Relaxed structures: P63/mmc Zr(0001) on Fm-3m Pt(111)

3 cells of Zr(0001) on 4 of Pt(111), with [01-10] along [10-1]; the film is strained by −0.7% and −0.7% in the plane and +0.5% along its normal. The learned potential PET-MAD placed the film on the substrate, for up to three pairs of terminations. DFT then relaxed up to 6 Å on each side of the interface, with the rest of the substrate held and the rest of the film rigid, and the same atoms of each slab alone.

The interface (Pt24Zr15), relaxed in r2SCAN+rVV10:
39
Lattice="5.5655 0 0 -2.7828 4.8199 0 0 0 38.4" pbc="T T F"
Pt 1.393 0.808 7.225
Pt 4.176 0.808 7.225
Pt 0.002 3.218 7.225
Pt 2.785 3.218 7.225
Pt 0.001 1.607 9.516
Pt 2.784 1.607 9.516
Pt -1.39 4.017 9.516
Pt 1.392 4.017 9.516
Pt 0 0 11.768
Pt 2.783 0 11.768
Pt -1.391 2.41 11.768
Pt 1.391 2.41 11.768
Pt 1.381 0.819 14.016
Pt 4.164 0.83 14.016
Pt 0.002 3.232 14.014
Pt 2.777 3.235 14.018
Pt 0.016 1.642 16.302
Pt 2.768 1.634 16.297
Pt -1.355 4.021 16.297
Pt 1.425 4.078 16.298
Pt 0.161 0.049 18.627
Pt 4.155 2.343 18.65
Pt 1.382 2.538 18.645
Pt 2.834 0.018 18.705
Zr 2.017 1.585 20.935
Zr -0.764 3.269 20.942
Zr 4.713 0.013 20.958
Zr 2.927 0.016 23.505
Zr 0.15 1.623 23.479
Zr 2.931 3.225 23.476
Zr 4.791 0.017 26.097
Zr 2.009 1.623 26.097
Zr -0.774 3.23 26.097
Zr 2.934 0.014 28.708
Zr 0.151 1.62 28.708
Zr 2.934 3.227 28.708
Zr 4.786 0.015 31.147
Zr 2.004 1.621 31.147
Zr -0.779 3.228 31.147

The strained slab of P63/mmc Zr(0001) alone (Zr15), relaxed in r2SCAN+rVV10:
15
Lattice="5.5655 0 0 -2.7828 4.8199 0 0 0 24" pbc="T T F"
Zr 5.205 0.041 6.946
Zr 2.421 1.649 6.944
Zr -0.363 3.255 6.944
Zr 3.349 0.042 9.363
Zr 0.567 1.649 9.366
Zr 3.349 3.254 9.369
Zr 5.208 0.037 12
Zr 2.425 1.644 12
Zr -0.358 3.251 12
Zr 3.35 0.034 14.612
Zr 0.567 1.641 14.612
Zr 3.35 3.247 14.612
Zr 5.203 0.035 17.05
Zr 2.42 1.642 17.05
Zr -0.363 3.248 17.05
